Relaxed structures: Ga2S3

In Ga2S3, every Ga atom was replaced by Al, Sc or In. Each began in the structure of Ga2S3, and the atoms and the lattice relaxed within its symmetry.

Ga2S3 (Pbcn), relaxed in HSE06 (our DFT code):
{"group": "Pbcn", "cell": {"a": 9.071, "b": 6.128, "c": 6.337}, "sites": [["Ga", "8d", 0.1134, 0.248, 0.0288], ["S", "4c", 0, 0.046, 0.75], ["S", "8d", 0.152, 0.3898, 0.401]]}

Ga2S3 (Pbcn), relaxed in SCAN+rVV10 (VASP):
{"group": "Pbcn", "cell": {"a": 9.011, "b": 6.143, "c": 6.329}, "sites": [["Ga", "8d", 0.1112, 0.2499, 0.028], ["S", "4c", 0, 0.0482, 0.75], ["S", "8d", 0.152, 0.3882, 0.3998]]}

Al2S3 (Pbcn), relaxed in HSE06 (our DFT code):
{"group": "Pbcn", "cell": {"a": 8.819, "b": 6.073, "c": 6.235}, "sites": [["Al", "8d", 0.1061, 0.2509, 0.035], ["S", "4c", 0, 0.0497, 0.75], ["S", "8d", 0.1533, 0.3889, 0.3998]]}

Al2S3 (Pbcn), relaxed in PBEsol (our DFT code):
{"group": "Pbcn", "cell": {"a": 8.797, "b": 6.068, "c": 6.234}, "sites": [["Al", "8d", 0.1067, 0.2505, 0.0357], ["S", "4c", 0, 0.0501, 0.75], ["S", "8d", 0.1532, 0.3886, 0.3998]]}

Al2S3 (Pbcn), relaxed in r2SCAN (our DFT code):
{"group": "Pbcn", "cell": {"a": 8.852, "b": 6.088, "c": 6.254}, "sites": [["Al", "8d", 0.1057, 0.2511, 0.0347], ["S", "4c", 0, 0.0501, 0.75], ["S", "8d", 0.1535, 0.3892, 0.3999]]}

Al2S3 (Pbcn), relaxed in SCAN+rVV10 (VASP):
{"group": "Pbcn", "cell": {"a": 8.814, "b": 6.07, "c": 6.224}, "sites": [["Al", "8d", 0.1059, 0.2511, 0.0347], ["S", "4c", 0, 0.051, 0.75], ["S", "8d", 0.1537, 0.3887, 0.3987]]}

Sc2S3 (Pbcn), relaxed in HSE06 (our DFT code):
{"group": "Pbcn", "cell": {"a": 9.367, "b": 6.488, "c": 6.729}, "sites": [["S", "4c", 0, 0.0503, 0.75], ["S", "8d", 0.1538, 0.3906, 0.4009], ["Sc", "8d", 0.1052, 0.2506, 0.0406]]}

Sc2S3 (Pbcn), relaxed in PBEsol (our DFT code):
{"group": "Pbcn", "cell": {"a": 9.269, "b": 6.408, "c": 6.7}, "sites": [["S", "4c", 0, 0.0535, 0.75], ["S", "8d", 0.1545, 0.3915, 0.4007], ["Sc", "8d", 0.1058, 0.2501, 0.0432]]}

Sc2S3 (Pbcn), relaxed in r2SCAN (our DFT code):
{"group": "Pbcn", "cell": {"a": 9.383, "b": 6.491, "c": 6.748}, "sites": [["S", "4c", 0, 0.0516, 0.75], ["S", "8d", 0.1544, 0.391, 0.4012], ["Sc", "8d", 0.1049, 0.2507, 0.041]]}

In2S3 (Pbcn), relaxed in HSE06 (our DFT code):
{"group": "Pbcn", "cell": {"a": 9.635, "b": 6.587, "c": 6.753}, "sites": [["In", "8d", 0.1141, 0.248, 0.0314], ["S", "4c", 0, 0.0445, 0.75], ["S", "8d", 0.1509, 0.3884, 0.4001]]}

In2S3 (Pbcn), relaxed in PBEsol (our DFT code):
{"group": "Pbcn", "cell": {"a": 9.578, "b": 6.575, "c": 6.747}, "sites": [["In", "8d", 0.1143, 0.2481, 0.0323], ["S", "4c", 0, 0.0449, 0.75], ["S", "8d", 0.1502, 0.3875, 0.3999]]}

In2S3 (Pbcn), relaxed in r2SCAN (our DFT code):
{"group": "Pbcn", "cell": {"a": 9.648, "b": 6.608, "c": 6.78}, "sites": [["In", "8d", 0.1133, 0.2483, 0.0324], ["S", "4c", 0, 0.0458, 0.75], ["S", "8d", 0.1513, 0.3886, 0.4001]]}

In2S3 (Pbcn), relaxed in SCAN+rVV10 (VASP):
{"group": "Pbcn", "cell": {"a": 9.589, "b": 6.585, "c": 6.746}, "sites": [["In", "8d", 0.1136, 0.2473, 0.0339], ["S", "4c", 0, 0.0468, 0.75], ["S", "8d", 0.1519, 0.3903, 0.3986]]}

Al2S3 (Pbcn), held on the lattice of Ga2S3, relaxed in HSE06 (our DFT code):
{"group": "Pbcn", "cell": {"a": 9.074, "b": 6.126, "c": 6.337}, "sites": [["Al", "8d", 0.104, 0.2524, 0.0336], ["S", "4c", 0, 0.0488, 0.75], ["S", "8d", 0.1528, 0.389, 0.3996]]}

Al2S3 (Pbcn), held on the lattice of Ga2S3, relaxed in PBEsol (our DFT code):
{"group": "Pbcn", "cell": {"a": 8.995, "b": 6.127, "c": 6.331}, "sites": [["Al", "8d", 0.1052, 0.2515, 0.0343], ["S", "4c", 0, 0.049, 0.75], ["S", "8d", 0.1528, 0.3885, 0.3997]]}

Al2S3 (Pbcn), held on the lattice of Ga2S3, relaxed in r2SCAN (our DFT code):
{"group": "Pbcn", "cell": {"a": 9.078, "b": 6.141, "c": 6.361}, "sites": [["Al", "8d", 0.1038, 0.2524, 0.0332], ["S", "4c", 0, 0.0491, 0.75], ["S", "8d", 0.1531, 0.3894, 0.3997]]}

Al2S3 (Pbcn), held on the lattice of Ga2S3, relaxed in SCAN+rVV10 (VASP):
{"group": "Pbcn", "cell": {"a": 9.018, "b": 6.14, "c": 6.327}, "sites": [["Al", "8d", 0.1045, 0.2521, 0.0335], ["S", "4c", 0, 0.0501, 0.75], ["S", "8d", 0.1527, 0.3884, 0.3997]]}
